Computed properties of Ba2CoCuN2 (Pmmm)

Ba2CoCuN2 was modelled from Ca2CoCuN2 (Pmmm; itself a constructed crystal) by replacing Ca by Ba.

We optimised the atoms and lattice with plane-wave r2SCAN in VASP, keeping the symmetry. For comparison we relaxed it with PBEsol (VASP) and the machine-learned potential PET-OMat-S.

Computing times, on virtual CPUs of a shared AMD EPYC server
Method | k-points | One run
r2SCAN (VASP) | 7×7×5 | not given
PBEsol (VASP) | 7×7×5 | not given
HSE06 (VASP) | 4×4×3 | not given
PET-OMat-S | n/a | under 1 s on 1 CPU
PBEsol+DMFT (w2dynamics) | 10×10×4 | 6.9 min on 8 CPUs
One run is the wall time to compute the 12-atom cell from scratch, at fixed geometry with those k-points, plus any analysis of its bands, orbitals and charges, which differs between methods. DMFT's k-points and times are for primitive cells, which can have fewer atoms, and one run covers its bands and all the iterations of its loop.

r2SCAN tends to overstate a metal's moments. The density of states is a broadened average over interpolated bands, and can be 20% or more from the value at the Fermi level itself. Bulk Ba2CoCuN2 was computed with one antiparallel order, which can lower its symmetry. At its relaxed geometry under PBEsol, the parallel order ends about 20 meV per magnetic atom higher, and no other order was tried. That test may not hold for r2SCAN, which finds much larger moments.

data_Ba2CoCuN2
_symmetry_space_group_name_H-M 'Pmmm'
_symmetry_Int_Tables_number 47
_cell_length_a 3.64
_cell_length_b 3.792
_cell_length_c 8.364
_cell_angle_alpha 90
_cell_angle_beta 90
_cell_angle_gamma 90
loop_
_atom_site_label
_atom_site_fract_x
_atom_site_fract_y
_atom_site_fract_z
N1 0.5 0 0
N2 0 0.5 0.5
Ba1 0 0 0.251
Co1 0.5 0.5 0.5
Cu1 0.5 0.5 0

Property | r2SCAN | PBEsol | PET-OMat-S
Formation energy (eV/atom) | −0.461 | −0.424 | −0.319
Spin moment per atom (μB) | 0.01 | 0.00 | n/a
Volume per atom (Å³) | 19.24 | 18.36 | 19.44
Bulk modulus (GPa) | n/a | n/a | 84
Density of states within 0.4 eV of E_F (states/eV per atom) | 0.42 | 0.58 | n/a

It has no band gap in r2SCAN. In GPAW, PBEsol gives a formation energy of −0.347 eV/atom (while in VASP it gives −0.424 eV/atom). Dynamical mean-field theory (PBEsol+DMFT in w2dynamics; U = 8.1 eV and J = 0.88 eV on Co d; a static U of 6 eV on N p) describes the paramagnet at 600 K. Such results depend on U and J, and some true Mott insulators stay metals. The paramagnet is a bad metal, in which d electrons of Co scatter too strongly to form quasiparticles, so it has no mass enhancement. It has unscreened d moments of up to 1.8 μB.

At 0 K, PET-OMat-S finds it unstable, with imaginary vibration in a supercell of 48 atoms (down to 37i cm⁻¹).